Relaxed structures: Pnma Ni2Si(001) on P6322 CaTa4O11(11-20)

7 cells of Ni2Si(001) on 1 of CaTa4O11(11-20), with [2-10] along [1-100]; the film is strained by +4.8% and −1.1% in the plane and −1.4% along its normal. The learned potential PET-MAD placed the film on the substrate, for up to three pairs of terminations. DFT then relaxed up to 6 Å on each side of the interface, with the rest of the substrate held and the rest of the film rigid, and the same atoms of each slab alone.

The interface (12 Ca, 112 Ni, 132 O, 56 Si and 48 Ta atoms), relaxed in r2SCAN+rVV10:
360
Lattice="10.7429 0 0 0 12.2757 0 0 0 46.08" pbc="T T F"
O 1.983 4.769 6.598
O 8.697 7.563 6.659
O 2.785 1.218 7.239
O 7.842 10.995 7.299
O 8.667 4.186 7.573
O 1.931 8.107 7.59
Ta 8.698 6.116 7.725
Ta 1.929 6.174 7.719
O 5.326 0.01 7.766
Ca 1.54 2.941 7.916
O 10.681 6.133 8.026
Ca 9.132 9.335 8.045
O 7.667 1.763 8.184
O 2.982 10.507 8.208
O 10.337 1.727 8.307
O 0.325 10.58 8.344
Ta 7.121 0.006 8.36
Ta 3.526 12.258 8.354
O 6.87 6.218 8.459
O 3.664 6.14 8.585
Ta 10.719 0.029 9.021
Ta 8.74 3.124 9.218
Ta 1.848 9.158 9.236
O 1.789 0.527 9.438
O 8.907 11.811 9.44
O 1.652 5.329 9.478
O 8.924 6.783 9.544
O 0.397 8.047 9.846
O 10.189 4.198 9.865
O 7.52 4.226 10.209
O 6.646 12.14 10.247
O 4.022 0.112 10.262
Ta 10.678 6.1 10.283
O 3.058 8.116 10.274
Ta 7.062 6.22 10.356
Ta 3.285 6.057 10.488
O 5.243 6.164 10.743
O 8.643 1.877 10.803
O 1.964 10.438 10.809
O 7.225 8.051 10.918
O 10.72 0.056 11.006
O 3.452 4.225 10.957
Ta 2.003 0.028 11.428
Ta 8.716 12.262 11.433
O 2.342 1.89 11.585
O 8.379 10.402 11.563
O 1.395 6.212 11.673
Ta 5.355 12.267 11.728
O 9.559 6.038 11.826
O 5.101 1.914 11.975
O 5.634 10.356 11.989
O 7.147 5.731 12.434
O 7.152 0.492 12.527
Ta 3.578 3.072 12.497
Ca 7.159 3.143 12.471
O 3.589 6.582 12.492
Ca 3.574 9.15 12.476
Ta 7.166 9.179 12.483
O 3.57 11.773 12.53
O 5.079 4.222 13.108
O 5.664 8.054 13.108
O 1.33 0 13.283
O 9.413 0 13.283
Ta 5.371 6.138 13.385
O 2.318 4.222 13.516
O 8.425 8.054 13.516
Ta 1.932 6.138 13.631
Ta 8.811 6.138 13.631
O 8.717 4.222 14.023
O 2.026 8.054 14.023
O 5.371 0 14.081
O 3.346 1.916 14.109
O 0 6.138 14.051
O 7.397 10.359 14.109
Ta 3.439 0 14.501
Ta 7.303 0 14.501
O 7.69 1.916 14.616
O 3.053 10.359 14.616
Ta 0 0 14.746
O 4.041 6.138 14.848
O 6.702 6.138 14.848
O 10.45 1.916 15.023
O 0.293 10.359 15.023
O 1.79 0.428 15.616
Ca 1.79 3.069 15.616
Ta 8.952 3.069 15.616
O 1.79 5.71 15.616
O 8.952 6.566 15.616
Ta 1.79 9.207 15.616
Ca 8.952 9.207 15.616
O 8.952 11.848 15.616
O 10.45 4.222 16.21
O 0.293 8.054 16.21
O 4.041 0 16.384
O 6.702 0 16.384
Ta 0 6.138 16.487
O 7.69 4.222 16.617
O 3.053 8.054 16.617
Ta 3.439 6.138 16.732
Ta 7.303 6.138 16.732
O 3.346 4.222 17.124
O 7.397 8.054 17.124
O 0 0 17.182
O 8.717 1.916 17.21
O 5.371 6.138 17.152
O 2.026 10.359 17.21
Ta 1.932 0 17.602
Ta 8.811 0 17.602
O 2.318 1.916 17.717
O 8.425 10.359 17.717
Ta 5.371 0 17.847
O 1.33 6.138 17.95
O 9.413 6.138 17.95
O 5.079 1.916 18.124
O 5.664 10.359 18.124
O 7.162 0.428 18.718
Ta 3.581 3.069 18.718
Ca 7.162 3.069 18.718
O 7.162 5.71 18.718
O 3.581 6.566 18.718
Ca 3.581 9.207 18.718
Ta 7.162 9.207 18.718
O 3.581 11.848 18.718
O 5.079 4.222 19.311
O 5.664 8.054 19.311
O 1.33 0 19.485
O 9.413 0 19.485
Ta 5.371 6.138 19.588
O 2.318 4.222 19.718
O 8.425 8.054 19.718
Ta 1.932 6.138 19.833
Ta 8.811 6.138 19.833
O 8.687 4.229 20.219
O 10.726 6.154 20.189
O 2.023 8.065 20.174
O 5.363 0.005 20.282
O 3.349 1.934 20.316
O 7.401 10.36 20.313
Ta 3.418 0.005 20.653
Ta 7.341 0.022 20.68
O 7.702 1.944 20.772
O 3.042 10.36 20.773
Ta 10.736 0.02 20.977
O 3.972 6.128 21.075
O 6.616 6.164 21.113
O 10.462 1.964 21.182
O 0.284 10.357 21.178
Ta 1.753 9.2 21.732
O 1.81 0.436 21.783
Ca 1.747 3.095 21.768
Ta 8.977 3.086 21.787
O 1.765 5.658 21.788
Ca 9.009 9.233 21.757
O 8.946 11.922 21.789
O 8.925 6.458 21.895
O 0.278 8.043 22.347
O 6.65 0.112 22.536
O 10.445 4.22 22.456
O 3.968 12.243 22.589
O 3.136 8.127 22.747
O 7.642 4.225 22.816
Ta 0.066 6.136 22.819
Ta 7.243 6.084 22.963
Ta 3.3 6.249 23.009
O 0.086 12.274 23.25
O 2.072 10.303 23.332
O 8.645 1.957 23.363
O 7.686 7.981 23.439
O 3.208 4.298 23.505
O 5.295 6.205 23.467
Ta 2.105 12.166 23.767
Ta 5.404 0.046 23.946
Ta 9.036 0.125 23.91
O 2.231 1.877 23.91
O 8.522 10.504 23.858
O 1.52 6.302 24.011
O 5.035 1.972 24.229
O 5.808 10.446 24.25
O 9.67 6.068 24.416
Ca 3.755 9.337 24.726
Ta 7.283 9.315 24.727
Ta 3.508 2.962 24.769
Ca 7.166 3.058 24.808
O 7.165 5.617 25
O 3.769 11.812 24.97
O 6.945 0.546 25.203
O 3.607 6.861 25.188
O 5.779 8.138 25.287
O 5.069 4.236 25.438
O 1.367 11.84 25.47
O 9.482 0.551 25.565
Ta 5.477 6.26 25.718
Si 9.64 5.912 26.074
Si 2.893 7.112 26.735
Si 6.457 0.362 26.829
Si 8.513 9.398 26.909
Si 1.78 11.203 26.938
Ni 4.298 11.754 26.949
Ni 7.641 5.108 26.955
Si 0.603 2.345 27.091
Ni 2.769 2.971 27.125
Si 4.776 3.921 27.118
Ni 0.829 6.424 27.117
Ni 6.359 8.393 27.101
Ni 9.287 1.518 27.158
Ni 10.601 10.189 27.402
Ni 9.889 4.136 27.462
Ni 2.276 9.064 27.641
Ni 8.773 7.263 27.726
Ni 6.826 10.709 27.849
Ni 5.098 1.844 27.873
Ni 3.304 5.33 27.951
Si 2.991 0.991 28.147
Ni 0.506 0.251 28.234
Si 7.989 3.08 28.173
Si 1.275 4.477 28.18
Si 4.698 9.805 28.166
Si 9.103 11.688 28.197
Si 6.551 6.512 28.32
Si 0.176 8.211 28.323
Ni 4.392 7.545 28.495
Ni 7.413 0.882 28.765
Ni 6.068 4.146 28.846
Ni 2.893 11.146 28.948
Ni 9.009 9.442 29.108
Ni 1.48 2.368 29.214
Ni 10.5 5.996 29.186
Ni 2.05 6.98 29.425
Ni 5.217 12.042 29.387
Ni 9.735 1.756 29.539
Ni 3.714 3.363 29.483
Ni 8.202 5.16 29.494
Ni 6.615 8.656 29.505
Ni 0.595 10.41 29.707
Si 5.543 2.049 30.146
Si 10.132 3.909 30.108
Si 3.954 5.601 30.145
Si 8.559 7.346 30.143
Si 2.45 9.097 30.114
Si 7.083 10.865 30.15
Si 1.039 0.367 30.375
Ni 3.29 1.057 30.431
Ni 1.657 4.639 30.427
Ni 7.676 2.866 30.48
Ni 6.095 6.361 30.496
Ni 4.595 9.857 30.472
Ni 9.217 11.664 30.478
Ni 0.013 8.115 30.553
Ni 6.817 0.539 31.317
Ni 5.289 4.056 31.329
Ni 3.727 7.574 31.304
Ni 0.556 2.379 31.413
Ni 9.782 5.821 31.432
Ni 8.235 9.297 31.392
Ni 2.333 11.068 31.4
Si 2.803 3.03 31.639
Si 8.959 1.337 31.691
Si 7.423 4.834 31.679
Si 1.277 6.556 31.656
Si 5.871 8.338 31.691
Si 10.386 10.075 31.727
Si 4.47 11.845 31.656
Ni 0.091 0.037 32.373
Ni 4.695 1.79 32.373
Ni 9.299 3.544 32.373
Ni 3.16 5.298 32.373
Ni 7.764 7.051 32.373
Ni 1.625 8.805 32.373
Ni 6.23 10.559 32.373
Ni 2.393 0.916 32.93
Ni 6.997 2.67 32.93
Ni 0.858 4.424 32.93
Ni 5.462 6.177 32.93
Ni 10.066 7.931 32.93
Ni 3.927 9.685 32.93
Ni 8.531 11.438 32.93
Si 6.672 0.461 33.629
Si 0.534 2.215 33.629
Si 5.138 3.969 33.629
Si 9.742 5.723 33.629
Si 3.603 7.476 33.629
Si 8.207 9.23 33.629
Si 2.068 10.983 33.629
Ni 9.103 1.415 33.95
Ni 2.964 3.169 33.95
Ni 7.569 4.922 33.95
Ni 1.43 6.676 33.95
Ni 6.034 8.43 33.95
Ni 10.638 10.183 33.95
Ni 4.499 11.937 33.95
Ni 0.757 0.218 34.797
Ni 5.361 1.972 34.797
Ni 9.965 3.725 34.797
Ni 3.826 5.479 34.797
Ni 8.43 7.233 34.797
Ni 2.291 8.986 34.797
Ni 6.896 10.74 34.797
Si 3.188 1.181 35.084
Si 7.792 2.934 35.084
Si 1.653 4.688 35.084
Si 6.257 6.442 35.084
Si 0.118 8.195 35.084
Si 4.722 9.949 35.084
Si 9.326 11.703 35.084
Ni 7.442 0.711 35.827
Ni 1.303 2.465 35.827
Ni 5.907 4.218 35.827
Ni 10.511 5.972 35.827
Ni 4.372 7.726 35.827
Ni 8.976 9.479 35.827
Ni 2.838 11.233 35.827
Ni 9.745 1.6 36.376
Ni 3.606 3.353 36.376
Ni 8.21 5.107 36.376
Ni 2.072 6.861 36.376
Ni 6.676 8.614 36.376
Ni 0.537 10.368 36.376
Ni 5.141 12.122 36.376
Si 0.898 0.318 37.061
Si 5.502 2.072 37.061
Si 10.106 3.825 37.061
Si 3.967 5.579 37.061
Si 8.572 7.333 37.061
Si 2.433 9.086 37.061
Si 7.037 10.84 37.061
Ni 3.056 1.07 37.29
Ni 7.66 2.824 37.29
Ni 1.521 4.577 37.29
Ni 6.125 6.331 37.29
Ni 10.729 8.085 37.29
Ni 4.59 9.838 37.29
Ni 9.194 11.592 37.29
Ni 6.729 0.53 38.285
Ni 0.59 2.284 38.285
Ni 5.194 4.037 38.285
Ni 9.798 5.791 38.285
Ni 3.659 7.545 38.285
Ni 8.263 9.298 38.285
Ni 2.124 11.052 38.285
Si 8.89 1.312 38.732
Si 2.752 3.066 38.732
Si 7.356 4.819 38.732
Si 1.217 6.573 38.732
Si 5.821 8.327 38.732
Si 10.425 10.08 38.732
Si 4.286 11.834 38.732
Ni 0.044 0.023 39.107
Ni 4.648 1.777 39.107
Ni 9.252 3.53 39.107
Ni 3.114 5.284 39.107
Ni 7.718 7.038 39.107
Ni 1.579 8.792 39.107
Ni 6.183 10.545 39.107
Ni 2.31 0.912 39.489
Ni 6.914 2.666 39.489
Ni 0.775 4.419 39.489
Ni 5.379 6.173 39.489
Ni 9.983 7.926 39.489
Ni 3.845 9.68 39.489
Ni 8.449 11.434 39.489

The strained slab of Pnma Ni2Si(001) alone (112 Ni and 56 Si atoms), relaxed in r2SCAN+rVV10:
168
Lattice="10.7429 0 0 0 12.2757 0 0 0 25.6" pbc="T T F"
Si 6.658 0.571 6.483
Si 0.519 2.325 6.483
Si 5.123 4.078 6.482
Si 9.727 5.831 6.482
Si 3.59 7.585 6.482
Si 8.192 9.339 6.483
Si 2.055 11.093 6.482
Ni 9.039 1.433 6.757
Ni 2.9 3.187 6.756
Ni 7.504 4.941 6.756
Ni 1.366 6.694 6.756
Ni 5.97 8.448 6.756
Ni 10.575 10.201 6.756
Ni 4.435 11.956 6.756
Ni 0.587 0.27 7.494
Ni 5.19 2.024 7.494
Ni 9.793 3.777 7.494
Ni 3.655 5.531 7.494
Ni 8.261 7.284 7.494
Ni 2.123 9.039 7.494
Ni 6.725 10.792 7.494
Si 3.038 1.162 7.748
Si 7.641 2.915 7.747
Si 1.502 4.669 7.747
Si 6.108 6.423 7.748
Si 10.714 8.177 7.749
Si 4.572 9.93 7.747
Si 9.177 11.683 7.747
Ni 7.456 0.733 8.598
Ni 1.317 2.487 8.598
Ni 5.921 4.241 8.598
Ni 10.524 5.995 8.597
Ni 4.386 7.748 8.598
Ni 8.991 9.501 8.598
Ni 2.852 11.256 8.598
Ni 9.749 1.668 9.12
Ni 3.61 3.421 9.12
Ni 8.214 5.175 9.12
Ni 2.075 6.929 9.12
Ni 6.68 8.682 9.12
Ni 0.542 10.435 9.12
Ni 5.145 12.19 9.12
Si 0.89 0.368 9.778
Si 5.494 2.122 9.777
Si 10.098 3.875 9.777
Si 3.959 5.629 9.777
Si 8.563 7.383 9.777
Si 2.425 9.137 9.778
Si 7.029 10.89 9.778
Ni 3.08 1.131 10.066
Ni 7.684 2.885 10.066
Ni 1.545 4.639 10.066
Ni 6.149 6.392 10.066
Ni 0.01 8.146 10.067
Ni 4.615 9.9 10.066
Ni 9.219 11.653 10.066
Ni 6.763 0.587 10.982
Ni 0.625 2.341 10.982
Ni 5.229 4.095 10.982
Ni 9.833 5.848 10.982
Ni 3.695 7.602 10.982
Ni 8.299 9.356 10.982
Ni 2.16 11.109 10.982
Si 8.928 1.341 11.272
Si 2.79 3.095 11.272
Si 7.394 4.849 11.272
Si 1.255 6.603 11.272
Si 5.859 8.357 11.272
Si 10.463 10.11 11.272
Si 4.325 11.864 11.272
Ni 0.071 0.065 11.97
Ni 4.675 1.819 11.97
Ni 9.28 3.572 11.97
Ni 3.141 5.326 11.97
Ni 7.745 7.08 11.97
Ni 1.606 8.833 11.97
Ni 6.21 10.587 11.97
Ni 2.373 0.944 12.526
Ni 6.977 2.698 12.526
Ni 0.839 4.452 12.526
Ni 5.443 6.205 12.526
Ni 10.047 7.959 12.526
Ni 3.908 9.713 12.526
Ni 8.512 11.466 12.526
Si 6.653 0.49 13.226
Si 0.514 2.243 13.226
Si 5.118 3.997 13.226
Si 9.722 5.751 13.226
Si 3.584 7.504 13.226
Si 8.188 9.258 13.226
Si 2.049 11.012 13.226
Ni 9.084 1.443 13.547
Ni 2.945 3.197 13.547
Ni 7.549 4.951 13.547
Ni 1.41 6.704 13.547
Ni 6.014 8.458 13.547
Ni 10.618 10.212 13.547
Ni 4.48 11.965 13.547
Ni 0.737 0.246 14.394
Ni 5.341 2 14.394
Ni 9.945 3.754 14.394
Ni 3.807 5.507 14.394
Ni 8.411 7.261 14.394
Ni 2.272 9.015 14.394
Ni 6.876 10.768 14.394
Si 3.168 1.209 14.681
Si 7.772 2.963 14.681
Si 1.634 4.716 14.681
Si 6.238 6.47 14.681
Si 0.099 8.224 14.681
Si 4.703 9.977 14.681
Si 9.307 11.731 14.681
Ni 7.422 0.739 15.424
Ni 1.284 2.493 15.424
Ni 5.888 4.246 15.424
Ni 10.492 6 15.424
Ni 4.353 7.754 15.424
Ni 8.957 9.508 15.424
Ni 2.818 11.261 15.424
Ni 9.726 1.628 15.972
Ni 3.587 3.381 15.972
Ni 8.191 5.135 15.972
Ni 2.052 6.889 15.972
Ni 6.656 8.643 15.972
Ni 0.518 10.396 15.972
Ni 5.122 12.15 15.972
Si 0.879 0.346 16.658
Si 5.483 2.1 16.658
Si 10.087 3.853 16.658
Si 3.948 5.607 16.658
Si 8.552 7.361 16.658
Si 2.413 9.114 16.658
Si 7.018 10.868 16.658
Ni 3.036 1.098 16.886
Ni 7.64 2.852 16.886
Ni 1.502 4.606 16.886
Ni 6.106 6.359 16.886
Ni 10.71 8.113 16.886
Ni 4.571 9.867 16.886
Ni 9.175 11.62 16.886
Ni 6.709 0.558 17.882
Ni 0.57 2.312 17.882
Ni 5.175 4.065 17.882
Ni 9.779 5.819 17.882
Ni 3.64 7.573 17.882
Ni 8.244 9.326 17.882
Ni 2.105 11.08 17.882
Si 8.871 1.34 18.329
Si 2.732 3.094 18.329
Si 7.336 4.848 18.329
Si 1.198 6.601 18.329
Si 5.802 8.355 18.329
Si 10.406 10.108 18.329
Si 4.267 11.862 18.329
Ni 0.025 0.051 18.704
Ni 4.629 1.805 18.704
Ni 9.233 3.559 18.704
Ni 3.094 5.312 18.704
Ni 7.698 7.066 18.704
Ni 1.559 8.82 18.704
Ni 6.163 10.573 18.704
Ni 2.291 0.94 19.086
Ni 6.895 2.694 19.086
Ni 0.756 4.447 19.086
Ni 5.36 6.201 19.086
Ni 9.964 7.955 19.086
Ni 3.825 9.708 19.086
Ni 8.429 11.462 19.086

The interface (12 Ca, 112 Ni, 132 O, 56 Si and 48 Ta atoms), relaxed in r2SCAN+rVV10:
360
Lattice="10.7429 0 0 0 12.2757 0 0 0 46.08" pbc="T T F"
O 5.37 0.006 6.819
O 3.036 1.627 6.912
O 7.697 10.645 6.917
O 7.832 1.821 7.383
O 2.901 10.46 7.374
Ta 3.602 0.031 7.517
Ta 7.137 12.245 7.518
O 10.485 1.807 7.639
O 0.252 10.463 7.638
O 4.649 6.042 8.01
O 6.097 6.24 8.01
Ta 10.742 12.272 8.148
Ca 1.851 3.229 8.377
O 1.816 5.648 8.442
O 8.926 6.63 8.441
Ca 8.885 9.044 8.38
O 1.81 0.277 8.592
Ta 8.912 2.917 8.597
Ta 1.831 9.356 8.594
O 8.928 11.999 8.596
O 10.365 4.225 8.75
O 0.378 8.052 8.752
O 7.659 4.176 9.221
O 3.086 8.096 9.214
Ta 0.002 6.137 9.329
O 4.067 0.08 9.36
O 6.657 12.199 9.353
Ta 3.465 6.107 9.548
Ta 7.286 6.167 9.548
O 3.392 4.188 10.015
O 7.35 8.088 10.016
O 0.001 12.274 10.131
O 8.831 1.957 10.163
O 1.916 10.316 10.16
O 5.372 6.136 10.306
Ta 2.008 0.11 10.596
O 2.268 1.956 10.583
O 8.469 10.322 10.586
Ta 8.736 12.165 10.599
O 9.465 6.08 10.814
O 1.272 6.192 10.818
Ta 5.371 0 10.881
O 5.07 1.913 11.056
O 5.671 10.361 11.057
O 7.167 0.5 11.615
O 7.213 5.664 11.563
O 3.528 6.615 11.56
O 3.574 11.776 11.617
Ta 3.614 3.138 11.651
Ca 7.158 3.138 11.723
Ca 3.582 9.139 11.724
Ta 7.125 9.136 11.651
O 5.093 4.186 12.293
O 5.646 8.091 12.295
O 1.324 0.019 12.365
O 9.418 12.26 12.367
Ta 5.371 6.138 12.482
O 2.318 4.222 12.612
O 8.425 8.054 12.612
Ta 1.932 6.138 12.727
Ta 8.811 6.138 12.727
O 8.717 4.222 13.119
O 0 6.138 13.147
O 2.026 8.054 13.119
O 5.371 0 13.177
O 3.346 1.916 13.205
O 7.397 10.359 13.205
Ta 3.439 0 13.597
Ta 7.303 0 13.597
O 7.69 1.916 13.712
O 3.053 10.359 13.712
Ta 0 0 13.842
O 4.041 6.138 13.945
O 6.702 6.138 13.945
O 10.45 1.916 14.119
O 0.293 10.359 14.119
O 1.79 0.428 14.713
Ca 1.79 3.069 14.713
Ta 8.952 3.069 14.713
O 1.79 5.71 14.713
O 8.952 6.566 14.713
Ta 1.79 9.207 14.713
Ca 8.952 9.207 14.713
O 8.952 11.848 14.713
O 10.45 4.222 15.306
O 0.293 8.054 15.306
O 4.041 0 15.481
O 6.702 0 15.481
Ta 0 6.138 15.583
O 7.69 4.222 15.713
O 3.053 8.054 15.713
Ta 3.439 6.138 15.828
Ta 7.303 6.138 15.828
O 3.346 4.222 16.22
O 5.371 6.138 16.248
O 7.397 8.054 16.22
O 0 0 16.278
O 8.717 1.916 16.306
O 2.026 10.359 16.306
Ta 1.932 0 16.698
Ta 8.811 0 16.698
O 2.318 1.916 16.813
O 8.425 10.359 16.813
Ta 5.371 0 16.944
O 1.33 6.138 17.046
O 9.413 6.138 17.046
O 5.079 1.916 17.221
O 5.664 10.359 17.221
O 7.162 0.428 17.814
Ta 3.581 3.069 17.814
Ca 7.162 3.069 17.814
O 7.162 5.71 17.814
O 3.581 6.566 17.814
Ca 3.581 9.207 17.814
Ta 7.162 9.207 17.814
O 3.581 11.848 17.814
O 5.079 4.222 18.407
O 5.664 8.054 18.407
O 1.33 0 18.582
O 9.413 0 18.582
Ta 5.371 6.138 18.684
O 2.318 4.222 18.814
O 8.425 8.054 18.814
Ta 1.932 6.138 18.929
Ta 8.811 6.138 18.929
O 8.717 4.222 19.321
O 0 6.138 19.35
O 2.026 8.054 19.321
O 5.371 0 19.379
O 3.346 1.916 19.407
O 7.397 10.359 19.407
Ta 3.439 0 19.799
Ta 7.303 0 19.799
O 7.688 1.927 19.888
O 3.047 10.349 19.887
Ta 10.736 0.001 20.122
O 4.031 6.148 20.121
O 6.698 6.13 20.141
O 10.441 1.92 20.305
O 0.262 10.341 20.27
Ca 1.742 2.986 20.877
Ta 8.941 3.035 20.93
O 1.796 5.692 20.868
O 8.92 6.586 20.871
Ca 8.945 9.243 20.931
Ta 1.752 9.254 20.893
O 1.786 0.401 20.972
O 8.944 11.847 20.969
O 10.434 4.215 21.471
O 0.279 8.063 21.457
O 4.117 0.04 21.581
O 6.693 0.004 21.641
Ta 10.734 6.138 21.688
O 7.635 4.182 21.913
O 3.083 8.079 21.87
Ta 7.299 6.075 22.036
Ta 3.402 6.203 21.982
O 3.304 4.187 22.308
O 5.369 6.097 22.389
O 8.717 1.901 22.51
O 7.42 8.017 22.454
O 1.974 10.376 22.479
O 10.707 12.269 22.538
Ta 5.326 0.071 23.101
O 2.225 1.897 23.103
O 9.287 6.118 23.083
O 1.316 6.167 23.118
O 8.433 10.33 23.125
Ta 1.882 12.259 23.102
Ta 8.73 12.274 23.066
O 4.905 1.924 23.448
O 5.743 10.386 23.358
Ca 3.695 9.414 23.799
Ta 3.414 3.224 23.899
O 7.043 0.486 24.033
Ca 7.008 2.914 23.95
O 3.55 6.486 23.961
Ta 7.083 9.181 23.952
O 3.641 11.798 23.991
O 7.171 5.614 24.14
O 5.56 8.025 24.404
O 4.976 4.218 24.483
Ta 5.317 6.124 24.77
O 1.248 0.034 24.913
O 9.629 4.034 24.92
O 2.104 4.273 24.86
O 9.467 12.167 24.877
Ta 9.033 5.863 25.007
Ta 1.875 6.343 25.068
O 2.182 8.36 25.103
O 10.675 6.78 25.224
O 8.161 7.919 25.192
Si 0.008 12.212 26.01
Si 9.365 3.444 26.497
Si 6.517 10.448 26.552
Si 5.214 1.907 26.66
Si 1.777 8.842 26.659
Si 7.798 7.498 26.818
Ni 8.692 11.357 26.764
Ni 3.119 1.123 26.859
Ni 1.597 4.532 26.889
Si 3.703 5.523 26.855
Ni 10.43 7.834 26.944
Ni 7.344 2.709 27.013
Ni 5.889 6.331 27.143
Ni 4.327 9.868 27.069
Ni 9.686 1.447 27.483
Ni 8.243 5.24 27.472
Ni 0.404 10.415 27.467
Ni 5.24 12.104 27.686
Ni 3.782 3.383 27.758
Ni 2.008 6.835 27.767
Si 7.543 0.674 27.944
Si 1.632 2.49 27.922
Si 10.685 5.868 28.043
Si 4.215 7.758 27.957
Ni 6.29 8.615 27.956
Si 9.139 9.504 27.996
Si 2.987 11.411 27.962
Si 6.126 4.277 28.066
Ni 1.095 0.365 28.416
Ni 10.469 3.673 28.477
Ni 2.603 9.221 28.711
Ni 7.284 10.787 28.736
Ni 8.899 7.303 28.793
Ni 5.818 2.066 28.868
Ni 4.348 5.566 28.967
Ni 9.592 11.732 29.199
Ni 3.466 1.225 29.318
Ni 8.142 3.036 29.296
Ni 1.947 4.739 29.314
Ni 0.402 8.244 29.289
Ni 6.641 6.465 29.433
Ni 4.933 10.123 29.435
Si 9.981 1.663 29.847
Si 0.713 10.483 29.85
Si 3.845 3.439 30.027
Si 8.491 5.198 29.957
Si 2.327 6.998 30.033
Si 5.421 12.261 29.995
Si 6.929 8.733 30.084
Ni 7.62 0.727 30.246
Ni 1.383 2.452 30.239
Ni 4.535 7.777 30.245
Ni 6.047 4.194 30.328
Ni 10.636 5.954 30.299
Ni 9.098 9.492 30.272
Ni 2.836 11.266 30.274
Ni 0.501 0.155 31.09
Ni 9.765 3.642 31.111
Ni 1.978 8.965 31.15
Ni 5.094 1.916 31.206
Ni 3.524 5.429 31.212
Ni 8.251 7.183 31.199
Ni 6.699 10.729 31.188
Si 8.865 11.474 31.449
Si 2.647 0.943 31.484
Si 7.295 2.667 31.47
Si 1.151 4.422 31.484
Si 5.69 6.181 31.497
Si 10.382 7.961 31.468
Si 4.131 9.702 31.511
Ni 9.155 1.406 32.17
Ni 3.017 3.16 32.17
Ni 7.621 4.914 32.17
Ni 1.482 6.667 32.17
Ni 6.086 8.421 32.17
Ni 10.69 10.175 32.17
Ni 4.551 11.928 32.17
Ni 6.853 0.532 32.726
Ni 0.714 2.286 32.726
Ni 5.319 4.04 32.726
Ni 9.922 5.793 32.726
Ni 3.784 7.547 32.726
Ni 8.388 9.3 32.726
Ni 2.249 11.054 32.726
Si 0.39 0.077 33.426
Si 4.994 1.831 33.426
Si 9.598 3.585 33.426
Si 3.459 5.338 33.426
Si 8.063 7.092 33.426
Si 1.925 8.846 33.426
Si 6.529 10.599 33.426
Ni 2.821 1.031 33.747
Ni 7.425 2.785 33.747
Ni 1.286 4.538 33.747
Ni 5.89 6.292 33.747
Ni 10.494 8.046 33.747
Ni 4.356 9.799 33.747
Ni 8.96 11.553 33.747
Ni 9.821 1.588 34.594
Ni 3.682 3.341 34.594
Ni 8.287 5.095 34.594
Ni 2.148 6.849 34.594
Ni 6.752 8.602 34.594
Ni 0.613 10.356 34.594
Ni 5.217 12.11 34.594
Si 7.648 0.797 34.881
Si 1.51 2.55 34.881
Si 6.113 4.304 34.881
Si 10.718 6.058 34.881
Si 4.579 7.811 34.881
Si 9.183 9.565 34.881
Si 3.044 11.319 34.881
Ni 1.159 0.327 35.623
Ni 5.763 2.08 35.623
Ni 10.367 3.834 35.623
Ni 4.229 5.588 35.623
Ni 8.833 7.341 35.623
Ni 2.694 9.095 35.623
Ni 7.298 10.849 35.623
Ni 3.463 1.215 36.172
Ni 8.067 2.969 36.172
Ni 1.928 4.723 36.172
Ni 6.532 6.477 36.172
Ni 0.393 8.23 36.172
Ni 4.997 9.984 36.172
Ni 9.602 11.738 36.172
Si 9.963 1.688 36.858
Si 3.824 3.441 36.858
Si 8.428 5.195 36.858
Si 2.289 6.948 36.858
Si 6.893 8.702 36.858
Si 0.754 10.456 36.858
Si 5.359 12.209 36.858
Ni 7.516 0.686 37.086
Ni 1.377 2.44 37.086
Ni 5.981 4.193 37.086
Ni 10.585 5.947 37.086
Ni 4.447 7.701 37.086
Ni 9.051 9.454 37.086
Ni 2.912 11.208 37.086
Ni 0.446 0.146 38.082
Ni 5.05 1.899 38.082
Ni 9.654 3.653 38.082
Ni 3.516 5.407 38.082
Ni 8.12 7.16 38.082
Ni 1.981 8.914 38.082
Ni 6.585 10.668 38.082
Si 2.608 0.928 38.529
Si 7.212 2.682 38.529
Si 1.073 4.435 38.529
Si 5.678 6.189 38.529
Si 10.282 7.942 38.529
Si 4.143 9.696 38.529
Si 8.747 11.45 38.529
Ni 9.109 1.393 38.904
Ni 2.97 3.146 38.904
Ni 7.574 4.9 38.904
Ni 1.435 6.654 38.904
Ni 6.039 8.407 38.904
Ni 10.643 10.161 38.904
Ni 4.505 11.915 38.904
Ni 6.771 0.528 39.286
Ni 0.632 2.281 39.286
Ni 5.236 4.035 39.286
Ni 9.84 5.789 39.286
Ni 3.701 7.542 39.286
Ni 8.305 9.296 39.286
Ni 2.167 11.05 39.286
